Relaxed structures: CoSi2 on Si(001), with segregated Ge

The contact is strained to fit the semiconductor's face, in one or more orientations, and the learned potential PET-MAD chose the terminations. DFT then relaxed each cell, with the semiconductor's middle held.

A periodic cell with two interfaces (Co20Ge2Si102), relaxed in r2SCAN:
124
Lattice="7.6929 0 0 0 7.6929 0 1.9221 -0.1082 35.414" pbc="T T T"
Si 3.846 1.923 0.68
Si 7.693 1.923 0.68
Si 3.846 5.77 0.68
Si 7.693 5.77 0.68
Si 1.923 1.923 2.04
Si 5.77 1.923 2.04
Si 1.923 5.77 2.04
Si 5.77 5.77 2.04
Si 1.923 0 3.4
Si 5.77 0 3.4
Si 1.923 3.846 3.4
Si 5.77 3.846 3.4
Si 3.846 0 4.76
Si 7.693 0 4.76
Si 3.846 3.846 4.76
Si 7.693 3.846 4.76
Si 3.844 5.764 6.092
Si 7.695 5.764 6.092
Si 3.843 1.93 6.156
Si 7.696 1.93 6.155
Si 1.923 5.768 7.441
Si 5.77 5.759 7.426
Si 5.77 1.962 7.535
Si 1.923 1.929 7.555
Ge 5.769 -0.018 8.871
Si 1.923 3.889 8.891
Si 5.769 3.901 8.89
Si 1.923 7.651 8.86
Si 3.845 4.706 10.146
Si 7.694 4.706 10.146
Si 3.822 7.113 10.126
Si 7.717 7.114 10.126
Co 1.923 3.975 11.203
Co 5.77 3.98 11.203
Si 3.854 7.612 12.433
Si 7.688 7.612 12.433
Si 1.924 2.087 12.462
Si 5.771 2.085 12.458
Si 3.848 3.873 12.502
Si 7.693 3.873 12.502
Si 1.925 5.764 12.607
Si 5.771 5.773 12.601
Co 3.848 1.86 13.647
Co 7.694 1.86 13.648
Co 3.848 5.779 13.837
Co 7.695 5.779 13.837
Si 1.925 1.879 15.037
Si 5.771 1.879 15.036
Si 3.848 0.017 15.11
Si 7.694 0.017 15.11
Si 3.848 3.792 15.07
Si 7.695 3.792 15.07
Si 1.924 5.721 15.135
Si 5.771 5.722 15.133
Co 1.925 -0.012 16.382
Co 5.772 -0.012 16.383
Co 1.926 3.783 16.369
Co 5.772 3.784 16.369
Si 1.925 1.897 17.733
Si 5.771 1.898 17.732
Si 3.849 3.79 17.694
Si 7.695 3.791 17.693
Si 1.925 5.729 17.704
Si 5.771 5.73 17.703
Si 3.848 7.622 17.665
Si 7.695 7.622 17.664
Co 3.849 1.838 19.015
Co 7.695 1.838 19.015
Co 3.849 5.736 19.027
Co 7.695 5.736 19.027
Si 1.925 1.808 20.288
Si 5.771 1.808 20.288
Si 3.848 3.798 20.266
Si 7.694 3.798 20.264
Si 1.925 5.725 20.329
Si 5.771 5.726 20.329
Si 3.848 -0.053 20.363
Si 7.694 -0.053 20.362
Co 1.925 3.738 21.565
Co 5.773 3.738 21.565
Co 1.924 -0.037 21.753
Co 5.771 -0.037 21.753
Si 3.849 3.743 22.8
Si 7.695 3.752 22.795
Si 1.925 5.643 22.902
Si 5.77 5.643 22.902
Si 3.847 7.429 22.943
Si 7.694 7.428 22.939
Si 1.93 1.904 22.97
Si 5.765 1.904 22.97
Co 3.847 5.534 24.202
Co 7.694 5.54 24.201
Si 1.9 2.401 25.278
Si 5.794 2.401 25.279
Si 1.923 4.809 25.259
Si 5.772 4.809 25.26
Ge 3.847 1.837 26.536
Si 7.694 1.862 26.545
Si 3.847 5.61 26.517
Si 7.694 5.622 26.517
Si 3.847 7.55 27.875
Si 7.693 7.584 27.853
Si 7.693 3.743 27.969
Si 3.847 3.751 27.983
Si 1.921 3.745 29.32
Si 5.772 3.745 29.32
Si 1.919 7.579 29.256
Si 5.774 7.579 29.256
Si 1.922 1.815 30.654
Si 5.769 1.815 30.654
Si 1.922 5.661 30.654
Si 5.769 5.661 30.654
Si 3.845 1.815 32.014
Si 7.692 1.815 32.014
Si 3.845 5.661 32.014
Si 7.692 5.661 32.014
Si 3.845 3.738 33.374
Si 7.692 3.738 33.374
Si 3.845 7.585 33.374
Si 7.692 7.585 33.374
Si 1.922 3.738 34.734
Si 5.769 3.738 34.734
Si 1.922 7.585 34.734
Si 5.769 7.585 34.734

A periodic cell with two interfaces (Co21Ge2Si104), relaxed in r2SCAN:
127
Lattice="3.8464 3.8464 0 -7.6929 7.6929 0 1.2797 0.6387 35.4485" pbc="T T T"
Si 0 1.923 0.68
Si -3.846 5.77 0.68
Si 0 5.77 0.68
Si -3.846 9.616 0.68
Si 1.923 1.923 2.04
Si -1.923 5.77 2.04
Si 1.923 5.77 2.04
Si -1.923 9.616 2.04
Si -1.923 3.846 3.4
Si 1.923 3.846 3.4
Si -5.77 7.693 3.4
Si -1.923 7.693 3.4
Si 0 3.846 4.76
Si 3.846 3.846 4.76
Si -3.846 7.693 4.76
Si 0 7.693 4.76
Si -3.844 5.767 6.118
Si -0.025 5.761 6.106
Si -3.83 9.622 6.101
Si -0.008 1.926 6.166
Si 1.98 1.948 7.487
Si -1.929 5.732 7.481
Si 1.852 5.775 7.503
Si -1.922 9.612 7.461
Si -1.912 7.679 8.768
Si -1.948 3.835 8.901
Si 1.914 3.853 8.888
Ge -5.753 7.692 8.902
Si -0.051 0.75 10.12
Si 0.002 3.127 10.098
Si -0.072 7.498 10.204
Si -3.738 7.895 10.211
Co 1.925 3.851 11.673
Si 1.598 6.066 12.145
Co -0.575 6.441 12.109
Si -2.849 6.598 12.074
Si -0.978 8.784 12.074
Co -3.251 8.95 12.103
Si -5.427 9.326 12.144
Si -3.504 11.16 12.149
Si -0.339 4.227 12.153
Si 0.996 2.935 13.889
Co -1.268 3.201 13.908
Si 2.862 4.76 13.893
Co -3.838 5.77 13.947
Co -6.41 8.336 13.9
Si -1.567 5.496 14.008
Si 0.291 7.355 14.008
Si -4.121 8.03 13.994
Si -2.263 9.889 13.998
Co 1.928 3.847 15.749
Si -0.347 4.134 15.843
Si 1.635 6.129 15.837
Si -5.467 9.262 15.824
Si -3.493 11.248 15.832
Co -0.632 6.405 15.893
Si -2.901 6.702 15.869
Si -0.93 8.678 15.863
Co -3.199 8.977 15.862
Si 0.994 2.915 17.675
Co -1.277 3.205 17.723
Si 2.862 4.781 17.672
Co -3.839 5.763 17.744
Si -4.145 8.031 17.721
Co -6.407 8.34 17.705
Si -2.256 9.918 17.731
Si -1.57 5.476 17.776
Si 0.298 7.341 17.771
Co 1.925 3.851 19.553
Si -0.342 4.128 19.609
Si 1.639 6.122 19.604
Si -2.908 6.7 19.616
Si -0.932 8.687 19.626
Co -3.2 8.972 19.59
Si -5.47 9.271 19.585
Si -3.499 11.248 19.581
Co -0.635 6.41 19.698
Si 1.003 2.904 21.438
Si 2.863 4.762 21.435
Co -1.284 3.209 21.537
Si -4.134 8.061 21.455
Co -6.406 8.335 21.501
Si -2.277 9.922 21.457
Si -1.569 5.498 21.557
Co -3.834 5.766 21.551
Si 0.297 7.324 21.556
Co 1.875 3.823 23.333
Si -0.301 4.194 23.296
Si 1.631 6.035 23.294
Si -2.896 6.793 23.299
Si -0.968 8.627 23.31
Co -3.141 9.005 23.353
Si -5.414 9.168 23.368
Si -3.545 11.353 23.381
Co -0.635 6.408 23.775
Si 1.392 2.769 25.231
Si 1.236 7.162 25.325
Si -2.634 10.065 25.251
Si -2.559 5.693 25.352
Ge -0.622 2.564 26.544
Si -4.509 6.402 26.55
Si -0.648 6.419 26.559
Si -4.478 10.244 26.679
Si -0.709 8.34 27.946
Si -0.582 4.513 27.96
Si 3.206 4.484 27.987
Si -4.491 8.297 27.968
Si -2.57 4.489 29.282
Si 1.298 4.492 29.348
Si -6.409 8.33 29.33
Si -2.588 8.325 29.343
Si 1.28 2.562 30.689
Si -2.567 6.408 30.689
Si 1.28 6.408 30.689
Si -2.567 10.255 30.689
Si -0.644 2.562 32.049
Si -4.49 6.408 32.049
Si -0.644 6.408 32.049
Si -4.49 10.255 32.049
Si -0.644 4.485 33.409
Si 3.203 4.485 33.409
Si -4.49 8.332 33.409
Si -0.644 8.332 33.409
Si -2.567 4.485 34.768
Si 1.28 4.485 34.768
Si -6.413 8.332 34.768
Si -2.567 8.332 34.768

A periodic cell with two interfaces (Co26Ge2Si138), relaxed in r2SCAN:
166
Lattice="3.8464 7.6929 0 -7.6929 3.8464 0 0.8469 -4.0483 37.6315" pbc="T T T"
Si -3.846 1.923 0.68
Si 0 1.923 0.68
Si -3.846 5.77 0.68
Si 0 5.77 0.68
Si -3.846 9.616 0.68
Si -1.923 1.923 2.04
Si -5.77 5.77 2.04
Si -1.923 5.77 2.04
Si 1.923 5.77 2.04
Si -1.923 9.616 2.04
Si -5.77 3.846 3.4
Si -1.923 3.846 3.4
Si 1.923 3.846 3.4
Si -1.923 7.693 3.4
Si 1.923 7.693 3.4
Si 0 0 4.76
Si -3.846 3.846 4.76
Si 0 3.846 4.76
Si -3.846 7.693 4.76
Si 0 7.693 4.76
Si -0.095 1.921 6.114
Si -3.889 5.766 6.114
Si 0.061 5.771 6.1
Si -3.789 9.617 6.124
Si -3.826 1.927 6.158
Si -1.895 5.714 7.37
Si -5.882 5.774 7.426
Si 1.999 5.817 7.48
Si -1.884 9.639 7.528
Si -1.953 1.904 7.623
Si -5.821 3.898 8.848
Si 1.875 3.864 8.761
Ge -1.866 7.606 8.819
Si -1.924 3.917 8.898
Si 1.964 7.644 9.012
Si -3.904 7.027 9.918
Si -3.911 4.633 9.966
Si 0.025 4.497 10.177
Si 0.036 6.867 10.24
Si 0.079 0.01 10.398
Si -3.816 7.534 12.204
Si -3.386 10.025 12.204
Si 0.836 1.383 12.259
Si 1.121 3.796 12.277
Si -4.255 4.7 12.273
Si -2.097 1.688 12.432
Si -1.538 4.225 12.363
Si 1.507 6.936 12.407
Si -1.142 7.321 12.361
Si -4.565 2.014 12.451
Co 2.592 5.161 13.395
Co -2.676 5.914 13.378
Co -5.787 3.598 13.512
Co -0.439 2.763 13.631
Co -3.533 0.514 13.874
Si -3.902 7.45 14.827
Si 0.324 -1.398 14.85
Si 0.731 1.231 14.904
Si 1.117 3.996 14.879
Si -1.578 4.365 14.912
Si -4.237 4.767 14.877
Si 1.538 6.62 14.949
Si -1.259 6.991 14.943
Si -1.939 1.682 14.998
Si -4.691 2.14 14.98
Co 2.292 2.453 16.132
Co -0.782 0.092 16.221
Co -3.118 3.267 16.229
Co -0.042 5.5 16.193
Co -2.391 8.584 16.16
Si 0.356 -1.424 17.513
Si 0.756 1.298 17.483
Si -1.963 1.669 17.51
Si -4.674 2.052 17.502
Si 1.123 3.962 17.489
Si -1.567 4.369 17.524
Si -4.298 4.772 17.505
Si 1.488 6.662 17.512
Si -1.201 7.06 17.501
Si -3.896 7.444 17.493
Co -3.502 0.519 18.801
Co -0.418 2.811 18.79
Co -5.816 3.6 18.806
Co 2.644 5.132 18.794
Co -2.738 5.907 18.803
Si 0.317 -1.388 20.091
Si 0.71 1.276 20.098
Si -1.953 1.659 20.099
Si -4.641 2.073 20.075
Si 1.108 3.975 20.075
Si -1.568 4.356 20.089
Si -4.275 4.757 20.081
Si 1.521 6.685 20.114
Si -1.181 7.039 20.08
Si -3.91 7.435 20.086
Co -2.348 8.616 21.347
Co 2.204 2.459 21.407
Co -3.098 3.2 21.406
Co 0.002 5.486 21.4
Co -0.802 0.149 21.463
Si -4.654 2.028 22.646
Si -4.385 4.699 22.58
Si -1.138 7.087 22.607
Si -3.933 7.513 22.632
Si 0.352 -1.419 22.687
Si 0.705 1.316 22.749
Si -1.951 1.692 22.749
Si -1.477 4.266 22.662
Si 1.512 6.617 22.735
Si 1.12 3.987 22.793
Co -2.771 5.867 23.654
Co -3.515 0.475 24.024
Co -5.807 3.546 24.069
Co 2.713 5.129 24.112
Co -0.415 2.85 24.239
Si -4.114 4.732 25.045
Si -1.333 7.004 25.101
Si -4.557 2.047 25.177
Si -1.59 4.586 25.207
Si -3.766 7.333 25.236
Si 0.434 -1.499 25.33
Si 0.873 1.334 25.34
Si -2.2 -0.908 25.36
Si -1.925 1.526 25.379
Si 1.353 3.817 25.511
Co 2.69 2.117 26.61
Si 0.934 5.463 27.227
Si -3.008 4.735 27.317
Si -2.952 2.338 27.447
Si 0.797 -1.419 27.643
Si 0.805 0.977 27.694
Ge -1.066 5.516 28.639
Si -4.899 1.771 28.718
Si -1.129 -2.102 28.785
Si 2.784 1.688 28.838
Si -1.099 1.727 28.852
Si -4.942 -0.194 30.047
Si 2.802 3.663 30.132
Si -1.173 -0.206 30.188
Si -4.879 3.619 30.196
Si -0.992 3.651 30.173
Si -3.072 -0.202 31.518
Si 0.822 -0.205 31.5
Si -2.944 3.644 31.523
Si 0.901 3.646 31.528
Si -2.976 7.494 31.488
Si 0.847 -2.125 32.872
Si -2.999 1.721 32.872
Si 0.847 1.721 32.872
Si -2.999 5.568 32.872
Si 0.847 5.568 32.872
Si -1.076 -2.125 34.232
Si -4.923 1.721 34.232
Si -1.076 1.721 34.232
Si 2.77 1.721 34.232
Si -1.076 5.568 34.232
Si -4.923 -0.202 35.592
Si -1.076 -0.202 35.592
Si -4.923 3.645 35.592
Si -1.076 3.645 35.592
Si 2.77 3.645 35.592
Si -2.999 -0.202 36.952
Si 0.847 -0.202 36.952
Si -2.999 3.645 36.952
Si 0.847 3.645 36.952
Si -3 7.491 36.952
